Relaxed crystal structures

AgZn3 (Pm-3m), relaxed in r2SCAN:
{"group": "Pm-3m", "cell": {"a": 3.896}, "sites": [["Ag", "1a", 0, 0, 0], ["Zn", "3c", 0, 0.5, 0.5]]}

AgGa3 (Pm-3m), relaxed in r2SCAN:
{"group": "Pm-3m", "cell": {"a": 4.135}, "sites": [["Ag", "1a", 0, 0, 0], ["Ga", "3c", 0, 0.5, 0.5]]}

AgCd3 (Pm-3m), relaxed in r2SCAN:
{"group": "Pm-3m", "cell": {"a": 4.299}, "sites": [["Ag", "1a", 0, 0, 0], ["Cd", "3c", 0, 0.5, 0.5]]}

AgCd3 (P63/mmc), relaxed in r2SCAN:
{"group": "P6_3/mmc", "cell": {"a": 6.178, "c": 4.796}, "sites": [["Ag", "2c", "1/3", "2/3", 0.25], ["Cd", "6h", 0.8304, 0.6608, 0.25]]}

AgCd3 (Fm-3m), relaxed in r2SCAN:
{"group": "Fm-3m", "cell": {"a": 6.818}, "sites": [["Ag", "4a", 0, 0, 0], ["Cd", "4b", 0.5, 0.5, 0.5], ["Cd", "8c", 0.25, 0.25, 0.25]]}

AgCd3 (I4/mmm), relaxed in r2SCAN:
{"group": "I4/mmm", "cell": {"a": 4.29, "c": 8.636}, "sites": [["Ag", "2a", 0, 0, 0], ["Cd", "2b", 0, 0, 0.5], ["Cd", "4d", 0, 0.5, 0.25]]}

AgIn3 (Pm-3m), relaxed in PBEsol:
{"group": "Pm-3m", "cell": {"a": 4.49}, "sites": [["Ag", "1a", 0, 0, 0], ["In", "3c", 0, 0.5, 0.5]]}

Mg3Ag (Pm-3m), relaxed in PBEsol:
{"group": "Pm-3m", "cell": {"a": 4.275}, "sites": [["Ag", "1a", 0, 0, 0], ["Mg", "3c", 0, 0.5, 0.5]]}

AgCd3 (Pmmn), relaxed in r2SCAN:
{"group": "Pmmn", "origin": 2, "cell": {"a": 6.158, "b": 4.792, "c": 5.373}, "sites": [["Ag", "2a", 0.25, 0.25, 0.3269], ["Cd", "2b", 0.25, 0.75, 0.6544], ["Cd", "4f", 0.0007, 0.25, 0.8312]]}
